Relaxed crystal structures

CaRhTeO6 (P312), relaxed in r2SCAN+rVV10:
{"group": "P312", "cell": {"a": 5.169, "c": 4.971}, "sites": [["Ca", "1a", 0, 0, 0], ["Rh", "1d", "1/3", "2/3", 0.5], ["Te", "1f", "2/3", "1/3", 0.5], ["O", "6l", 0.3691, 0.0071, 0.7152]]}

CaCrTeO6 (P-31c), relaxed in r2SCAN+rVV10:
{"group": "P-31c", "cell": {"a": 5.074, "c": 9.991}, "sites": [["Ca", "2b", 0, 0, 0], ["Cr", "2c", "1/3", "2/3", 0.25], ["Te", "2d", "2/3", "1/3", 0.25], ["O", "12i", -0.0023, 0.3727, 0.6434]]}

CaCrTeO6 (P312), relaxed in r2SCAN+rVV10:
{"group": "P312", "cell": {"a": 5.073, "c": 4.997}, "sites": [["Ca", "1a", 0, 0, 0], ["Cr", "1d", "1/3", "2/3", 0.5], ["Te", "1f", "2/3", "1/3", 0.5], ["O", "6l", 0.3728, -0.0022, 0.7131]]}

SrFeTeO6 (C2), relaxed in r2SCAN+rVV10:
{"group": "C2", "cell": {"a": 5.244, "b": 8.648, "c": 5.358, "beta": 92.01}, "sites": [["Sr", "2a", 0, 0, 0], ["Fe", "2b", 0, 0.6738, 0.5], ["Te", "2b", 0, 0.3347, 0.5], ["O", "4c", 0.1166, 0.5116, 0.6994], ["O", "4c", 0.1817, 0.1997, 0.7178], ["O", "4c", 0.1908, 0.8183, 0.6889]]}

CaFeTeO6 (C2), relaxed in r2SCAN+rVV10:
{"group": "C2", "cell": {"a": 5.209, "b": 8.585, "c": 5.007, "beta": 91.77}, "sites": [["Ca", "2a", 0, 0, 0], ["Fe", "2b", 0, 0.6709, 0.5], ["Te", "2b", 0, 0.3312, 0.5], ["O", "4c", 0.1239, 0.5079, 0.7114], ["O", "4c", 0.177, 0.1911, 0.7287], ["O", "4c", 0.1862, 0.8186, 0.7008]]}

HgCrTeO6 (C2/c), relaxed in r2SCAN+rVV10:
{"group": "C2/c", "cell": {"a": 5.076, "b": 9.009, "c": 9.984, "beta": 95.54}, "sites": [["Hg", "4a", 0, 0, 0], ["Cr", "4e", 0, 0.3088, 0.25], ["Te", "4e", 0, 0.6297, 0.25], ["O", "8f", 0.108, 0.4637, 0.1452], ["O", "8f", 0.1714, 0.1553, 0.1369], ["O", "8f", 0.1851, 0.2326, 0.6459]]}

FeCrTeO6 (P42nm), relaxed in r2SCAN+rVV10:
{"group": "P4_2nm", "cell": {"a": 4.578, "c": 9.017}, "sites": [["Fe", "2a", 0, 0, 0], ["Cr", "2a", 0, 0, 0.3287], ["Te", "2a", 0, 0, 0.6639], ["O", "4c", 0.1953, 0.1953, 0.8247], ["O", "4c", 0.2018, 0.2018, 0.1648], ["O", "4c", 0.1906, 0.1906, 0.4995]]}
